Relaxed structures from a DFT study of the Si-terminated fluorite CoSi2(111) / 11.4 Cl atoms per nm² / Si-terminated fluorite CoSi2(111) junction

They can include metastable forms and reference structures, such as a clean host or a free molecule. Learned potentials proposed many of the starting structures, and made any amorphous part.

One of the parted halves (Cl3Co20Si40), relaxed in r2SCAN with the first 30 atoms held:
63
Lattice="6.5102 0 0 -3.2551 9.3966 0 0 0 43" pbc="T T F"
Si 2.17 0 6.5
Si 5.425 1.879 6.5
Si 2.17 3.759 6.5
Si -1.085 5.638 6.5
Si 2.17 7.517 6.5
Co 0 0 7.267
Co 3.255 1.879 7.267
Co 0 3.759 7.267
Co 3.255 5.638 7.267
Co 0 7.517 7.267
Si 4.34 0 8.034
Si 1.085 1.879 8.034
Si 4.34 3.759 8.034
Si 1.085 5.638 8.034
Si -2.17 7.517 8.034
Si 0 0 9.569
Si 3.255 1.879 9.569
Si 0 3.759 9.569
Si 3.255 5.638 9.569
Si 0 7.517 9.569
Co 4.34 0 10.336
Co 1.085 1.879 10.336
Co 4.34 3.759 10.336
Co 1.085 5.638 10.336
Co -2.17 7.517 10.336
Si 2.17 0 11.103
Si 5.425 1.879 11.103
Si 2.17 3.759 11.103
Si -1.085 5.638 11.103
Si 2.17 7.517 11.103
Si 4.344 0.01 12.642
Si 1.075 1.882 12.629
Si 4.327 3.765 12.647
Si 1.073 5.63 12.631
Si -2.166 7.506 12.628
Co 2.173 0 13.404
Co 5.422 1.901 13.41
Co 2.143 3.749 13.414
Co -1.083 5.628 13.45
Co 2.168 7.513 13.406
Si 6.508 0.005 14.079
Si 3.25 1.882 14.13
Si 3.242 5.63 14.093
Si 0.003 7.511 14.104
Si -0.005 3.764 14.214
Si 5.429 1.893 15.684
Si 2.143 3.742 15.697
Si 2.181 7.5 15.711
Si -1.073 9.364 15.69
Si -1.048 5.61 15.774
Co 0.001 0.003 16.33
Co 3.268 5.615 16.337
Co 3.252 1.867 16.419
Co 0.011 7.516 16.357
Co 0.003 3.747 16.57
Si 4.359 0.009 16.969
Si 1.12 1.795 17.02
Si 4.276 3.755 16.997
Si 1.136 5.672 17.111
Si -2.183 7.518 17.067
Cl 0.452 2.756 18.799
Cl -2.132 7.711 19.136
Cl 1.101 6.055 19.155

One of the parted halves (Cl4Co20Si40), relaxed in r2SCAN with the first 30 atoms held:
64
Lattice="6.5102 0 0 -3.2551 9.3966 0 0 0 43" pbc="T T F"
Si 1.071 0.109 29.312
Si 4.326 1.989 29.312
Si 1.071 3.868 29.312
Si 4.326 5.747 29.312
Si 1.071 7.627 29.312
Co 3.241 0.109 30.079
Co -0.014 1.989 30.079
Co 3.241 3.868 30.079
Co -0.014 5.747 30.079
Co 3.241 7.627 30.079
Si 5.411 0.109 30.846
Si 2.156 1.989 30.846
Si -1.099 3.868 30.846
Si 2.156 5.747 30.846
Si -1.099 7.627 30.846
Si 3.241 0.109 32.381
Si -0.014 1.989 32.381
Si 3.241 3.868 32.381
Si -0.014 5.747 32.381
Si 3.241 7.627 32.381
Co 5.411 0.109 33.148
Co 2.156 1.989 33.148
Co -1.099 3.868 33.148
Co 2.156 5.747 33.148
Co -1.099 7.627 33.148
Si 1.071 0.109 33.915
Si 4.326 1.989 33.915
Si 1.071 3.868 33.915
Si 4.326 5.747 33.915
Si 1.071 7.627 33.915
Cl 3.221 0.126 21.287
Cl 3.219 3.834 21.286
Cl -0.013 5.706 21.298
Cl 3.242 7.648 21.297
Si 3.227 0.106 23.353
Si 3.228 3.86 23.352
Si -0.015 5.742 23.362
Si 3.244 7.625 23.361
Si -0.02 1.984 23.463
Co 5.406 0.117 24.048
Co -1.104 3.85 24.05
Co 2.136 1.983 24.064
Co 2.152 5.74 24.099
Co -1.103 7.625 24.108
Si 4.327 5.731 24.646
Si 1.074 7.632 24.646
Si 1.063 0.099 24.699
Si 4.301 1.984 24.688
Si 1.064 3.869 24.697
Si 5.407 0.112 26.305
Si 2.15 1.989 26.319
Si -1.104 3.866 26.306
Si 2.15 5.745 26.33
Si -1.106 7.631 26.336
Co 1.063 0.11 27.001
Co 4.319 1.989 26.993
Co 1.065 3.869 26.999
Co 4.323 5.746 26.974
Co 1.068 7.63 26.974
Si 3.238 0.108 27.792
Si -0.022 1.99 27.774
Si 3.238 3.871 27.792
Si -0.021 5.751 27.79
Si 3.233 7.624 27.791

One of the parted halves (Cl2Co20Si41), relaxed in r2SCAN with the first 30 atoms held:
63
Lattice="6.5102 0 0 -3.2551 9.3966 0 0 0 43" pbc="T T F"
Si 2.17 0 6.5
Si 5.425 1.879 6.5
Si 2.17 3.759 6.5
Si -1.085 5.638 6.5
Si 2.17 7.517 6.5
Co 0 0 7.267
Co 3.255 1.879 7.267
Co 0 3.759 7.267
Co 3.255 5.638 7.267
Co 0 7.517 7.267
Si 4.34 0 8.034
Si 1.085 1.879 8.034
Si 4.34 3.759 8.034
Si 1.085 5.638 8.034
Si -2.17 7.517 8.034
Si 0 0 9.569
Si 3.255 1.879 9.569
Si 0 3.759 9.569
Si 3.255 5.638 9.569
Si 0 7.517 9.569
Co 4.34 0 10.336
Co 1.085 1.879 10.336
Co 4.34 3.759 10.336
Co 1.085 5.638 10.336
Co -2.17 7.517 10.336
Si 2.17 0 11.103
Si 5.425 1.879 11.103
Si 2.17 3.759 11.103
Si -1.085 5.638 11.103
Si 2.17 7.517 11.103
Si 4.335 0.005 12.632
Si 4.331 3.759 12.645
Si 1.086 5.637 12.645
Si -2.163 7.535 12.649
Si 1.068 1.884 12.653
Co 2.177 0.02 13.415
Co 5.404 1.879 13.413
Co 2.166 3.755 13.406
Co -1.091 5.64 13.387
Co 2.172 7.525 13.392
Si 0 7.523 14.145
Si 0 0.005 14.156
Si 3.243 1.889 14.207
Si -0.01 3.758 14.157
Si 3.254 5.64 14.156
Si 2.189 0.025 15.716
Si 5.365 1.875 15.706
Si 2.155 3.774 15.696
Si -1.091 5.658 15.671
Si 2.173 7.507 15.673
Co 6.506 0.009 16.433
Co -0.024 3.763 16.442
Co -0.001 7.524 16.426
Co 3.243 5.647 16.453
Co 3.215 1.935 16.631
Si 1.017 1.905 17.053
Si 4.349 3.826 17.089
Si 1.065 5.645 17.08
Si -2.173 7.523 17.06
Si 1.133 9.309 17.173
Si 3.495 1.434 18.758
Cl 2.063 0.675 20.031
Cl 4.85 2.262 20.069

One of the parted halves (Cl5Co20Si39), relaxed in r2SCAN with the first 30 atoms held:
64
Lattice="6.5102 0 0 -3.2551 9.3966 0 0 0 43" pbc="T T F"
Si 1.071 0.109 29.312
Si 4.326 1.989 29.312
Si 1.071 3.868 29.312
Si 4.326 5.747 29.312
Si 1.071 7.627 29.312
Co 3.241 0.109 30.079
Co -0.014 1.989 30.079
Co 3.241 3.868 30.079
Co -0.014 5.747 30.079
Co 3.241 7.627 30.079
Si 5.411 0.109 30.846
Si 2.156 1.989 30.846
Si -1.099 3.868 30.846
Si 2.156 5.747 30.846
Si -1.099 7.627 30.846
Si 3.241 0.109 32.381
Si -0.014 1.989 32.381
Si 3.241 3.868 32.381
Si -0.014 5.747 32.381
Si 3.241 7.627 32.381
Co 5.411 0.109 33.148
Co 2.156 1.989 33.148
Co -1.099 3.868 33.148
Co 2.156 5.747 33.148
Co -1.099 7.627 33.148
Si 1.071 0.109 33.915
Si 4.326 1.989 33.915
Si 1.071 3.868 33.915
Si 4.326 5.747 33.915
Si 1.071 7.627 33.915
Cl 3.46 0.177 21.275
Cl 3.461 3.801 21.272
Cl 0.324 5.61 21.29
Cl 3.578 7.771 21.291
Cl 0.176 1.991 22.505
Si 3.458 0.112 23.329
Si 3.46 3.868 23.327
Si 0.465 5.769 23.333
Si 3.721 7.608 23.334
Co 5.752 0.404 24.017
Co 2.023 1.99 24.014
Co -0.756 3.573 24.017
Co 2.619 5.813 24.263
Co -0.638 7.563 24.267
Si -1.694 5.583 24.559
Si 1.561 7.791 24.561
Si 4.227 1.99 24.704
Si 1.367 4.008 24.758
Si -1.891 9.369 24.759
Si 5.451 0.146 26.27
Si 2.168 1.99 26.294
Si -1.059 3.834 26.269
Si 2.116 5.737 26.414
Si -1.139 7.64 26.417
Co 4.305 5.722 26.89
Co 1.049 7.654 26.89
Co 1.072 0.126 27.034
Co 4.328 1.99 26.988
Co 1.072 3.853 27.033
Si 3.263 0.123 27.799
Si -0.018 1.99 27.809
Si 3.262 3.856 27.799
Si -0.035 5.747 27.786
Si 3.219 7.629 27.787

One of the parted halves (Cl2Co20Si40), relaxed in r2SCAN with the first 30 atoms held:
62
Lattice="6.5102 0 0 -3.2551 9.3966 0 0 0 43" pbc="T T F"
Si 2.17 0 6.5
Si 5.425 1.879 6.5
Si 2.17 3.759 6.5
Si -1.085 5.638 6.5
Si 2.17 7.517 6.5
Co 0 0 7.267
Co 3.255 1.879 7.267
Co 0 3.759 7.267
Co 3.255 5.638 7.267
Co 0 7.517 7.267
Si 4.34 0 8.034
Si 1.085 1.879 8.034
Si 4.34 3.759 8.034
Si 1.085 5.638 8.034
Si -2.17 7.517 8.034
Si 0 0 9.569
Si 3.255 1.879 9.569
Si 0 3.759 9.569
Si 3.255 5.638 9.569
Si 0 7.517 9.569
Co 4.34 0 10.336
Co 1.085 1.879 10.336
Co 4.34 3.759 10.336
Co 1.085 5.638 10.336
Co -2.17 7.517 10.336
Si 2.17 0 11.103
Si 5.425 1.879 11.103
Si 2.17 3.759 11.103
Si -1.085 5.638 11.103
Si 2.17 7.517 11.103
Si 1.097 1.893 12.643
Si 4.333 3.766 12.636
Si -2.177 7.508 12.635
Si 1.09 9.383 12.646
Si 1.072 5.641 12.652
Co 5.428 1.885 13.381
Co 2.176 3.781 13.413
Co -1.107 5.635 13.418
Co 2.174 7.501 13.436
Co -1.087 9.39 13.391
Si 3.255 1.884 14.115
Si -0.001 3.764 14.138
Si -0.012 7.511 14.13
Si -3.249 9.393 14.11
Si 3.253 5.644 14.23
Si 5.44 1.862 15.652
Si 2.187 3.765 15.7
Si -1.11 5.632 15.709
Si -1.087 9.39 15.69
Si 2.205 7.492 15.751
Co -0.004 0.014 16.373
Co 3.265 1.875 16.388
Co 0.002 3.749 16.423
Co 0.008 7.51 16.392
Co 3.262 5.642 16.599
Si 4.332 0.016 17.02
Si 1.099 1.888 17.02
Si 1.016 5.638 17.023
Si 4.388 3.66 17.073
Si -2.133 7.595 17.166
Cl 3.708 4.718 18.806
Cl -2.163 7.966 19.226

One of the parted halves (Cl5Co20Si40), relaxed in r2SCAN with the first 30 atoms held:
65
Lattice="6.5102 0 0 -3.2551 9.3966 0 0 0 43" pbc="T T F"
Si 1.071 0.109 29.312
Si 4.326 1.989 29.312
Si 1.071 3.868 29.312
Si 4.326 5.747 29.312
Si 1.071 7.627 29.312
Co 3.241 0.109 30.079
Co -0.014 1.989 30.079
Co 3.241 3.868 30.079
Co -0.014 5.747 30.079
Co 3.241 7.627 30.079
Si 5.411 0.109 30.846
Si 2.156 1.989 30.846
Si -1.099 3.868 30.846
Si 2.156 5.747 30.846
Si -1.099 7.627 30.846
Si 3.241 0.109 32.381
Si -0.014 1.989 32.381
Si 3.241 3.868 32.381
Si -0.014 5.747 32.381
Si 3.241 7.627 32.381
Co 5.411 0.109 33.148
Co 2.156 1.989 33.148
Co -1.099 3.868 33.148
Co 2.156 5.747 33.148
Co -1.099 7.627 33.148
Si 1.071 0.109 33.915
Si 4.326 1.989 33.915
Si 1.071 3.868 33.915
Si 4.326 5.747 33.915
Si 1.071 7.627 33.915
Cl 3.237 0.106 21.303
Cl -0.02 1.986 21.303
Cl 3.235 3.866 21.303
Cl -0.02 5.745 21.303
Cl 3.234 7.625 21.303
Si 3.238 0.108 23.364
Si -0.015 1.988 23.363
Si 3.239 3.866 23.363
Si -0.017 5.747 23.364
Si 3.24 7.625 23.364
Co 5.408 0.108 24.088
Co 2.153 1.987 24.091
Co -1.102 3.867 24.089
Co 2.153 5.746 24.088
Co -1.102 7.625 24.093
Si 1.068 0.108 24.662
Si 4.324 1.988 24.66
Si 1.068 3.867 24.661
Si 4.323 5.746 24.662
Si 1.069 7.626 24.661
Si 5.409 0.111 26.319
Si 2.153 1.99 26.321
Si -1.102 3.869 26.32
Si 2.154 5.749 26.32
Si -1.101 7.628 26.323
Co 1.069 0.111 26.982
Co 4.324 1.99 26.981
Co 1.069 3.87 26.982
Co 4.324 5.748 26.982
Co 1.069 7.628 26.981
Si 3.239 0.11 27.794
Si -0.017 1.99 27.794
Si 3.238 3.869 27.794
Si -0.016 5.748 27.794
Si 3.238 7.628 27.794

One of the parted halves (Cl5Co20Si40), relaxed in r2SCAN with the first 30 atoms held:
65
Lattice="6.5102 0 0 -3.2551 9.3966 0 0 0 43" pbc="T T F"
Si 2.17 0 6.5
Si 5.425 1.879 6.5
Si 2.17 3.759 6.5
Si -1.085 5.638 6.5
Si 2.17 7.517 6.5
Co 0 0 7.267
Co 3.255 1.879 7.267
Co 0 3.759 7.267
Co 3.255 5.638 7.267
Co 0 7.517 7.267
Si 4.34 0 8.034
Si 1.085 1.879 8.034
Si 4.34 3.759 8.034
Si 1.085 5.638 8.034
Si -2.17 7.517 8.034
Si 0 0 9.569
Si 3.255 1.879 9.569
Si 0 3.759 9.569
Si 3.255 5.638 9.569
Si 0 7.517 9.569
Co 4.34 0 10.336
Co 1.085 1.879 10.336
Co 4.34 3.759 10.336
Co 1.085 5.638 10.336
Co -2.17 7.517 10.336
Si 2.17 0 11.103
Si 5.425 1.879 11.103
Si 2.17 3.759 11.103
Si -1.085 5.638 11.103
Si 2.17 7.517 11.103
Si 4.318 -0.001 12.627
Si 1.089 1.87 12.623
Si 4.342 3.771 12.618
Si 1.075 5.643 12.621
Si -2.172 7.527 12.625
Co 5.416 1.887 13.416
Co 2.171 3.754 13.418
Co -1.081 5.662 13.436
Co 2.145 7.519 13.418
Co -1.089 9.387 13.479
Si 6.488 0 14.058
Si 3.259 1.874 14.118
Si -0.003 3.764 14.062
Si 3.25 5.645 14.059
Si 0.001 7.522 14.224
Si 5.451 1.874 15.73
Si 2.229 3.709 15.717
Si -1.048 5.648 15.732
Si 2.177 7.506 15.711
Si -1.021 9.342 15.813
Co 0.043 3.753 16.288
Co 3.287 5.626 16.286
Co -3.222 9.381 16.274
Co 3.294 1.86 16.362
Co 0.036 7.492 16.567
Si 1.096 1.867 17.031
Si 4.39 3.77 17.034
Si 1.169 5.557 16.953
Si 4.427 0.011 17.088
Si -2.204 7.51 17.097
Cl 0.62 6.436 18.781
Cl 4.318 0.381 19.118
Cl 1.063 2.073 19.088
Cl 4.297 3.937 19.094
Cl -2.475 7.676 19.144

One of the parted halves (Cl2Co20Si40), relaxed in r2SCAN with the first 30 atoms held:
62
Lattice="6.5102 0 0 -3.2551 9.3966 0 0 0 43" pbc="T T F"
Si 1.071 0.109 29.312
Si 4.326 1.989 29.312
Si 1.071 3.868 29.312
Si 4.326 5.747 29.312
Si 1.071 7.627 29.312
Co 3.241 0.109 30.079
Co -0.014 1.989 30.079
Co 3.241 3.868 30.079
Co -0.014 5.747 30.079
Co 3.241 7.627 30.079
Si 5.411 0.109 30.846
Si 2.156 1.989 30.846
Si -1.099 3.868 30.846
Si 2.156 5.747 30.846
Si -1.099 7.627 30.846
Si 3.241 0.109 32.381
Si -0.014 1.989 32.381
Si 3.241 3.868 32.381
Si -0.014 5.747 32.381
Si 3.241 7.627 32.381
Co 5.411 0.109 33.148
Co 2.156 1.989 33.148
Co -1.099 3.868 33.148
Co 2.156 5.747 33.148
Co -1.099 7.627 33.148
Si 1.071 0.109 33.915
Si 4.326 1.989 33.915
Si 1.071 3.868 33.915
Si 4.326 5.747 33.915
Si 1.071 7.627 33.915
Cl -0.039 1.971 21.229
Cl -0.035 5.768 21.23
Si -0.03 1.984 23.307
Si -0.029 5.752 23.307
Si 3.234 0.104 23.402
Si 3.245 3.867 23.417
Si 3.233 7.63 23.402
Co 5.395 0.098 24.026
Co 2.154 1.984 24.014
Co 2.154 5.748 24.014
Co -1.115 7.635 24.025
Co -1.112 3.867 24.062
Si 1.054 0.122 24.708
Si 4.326 1.977 24.711
Si 1.06 3.866 24.664
Si 4.327 5.755 24.712
Si 1.053 7.61 24.708
Si 5.41 0.111 26.295
Si 2.153 1.988 26.286
Si -1.101 3.87 26.313
Si 2.153 5.75 26.286
Si -1.1 7.628 26.295
Co 1.069 0.116 27.009
Co 4.325 1.987 27.01
Co 1.074 3.869 26.988
Co 4.325 5.752 27.01
Co 1.069 7.623 27.008
Si 3.24 0.108 27.77
Si -0.014 1.993 27.784
Si 3.239 3.869 27.767
Si -0.014 5.745 27.785
Si 3.239 7.63 27.77
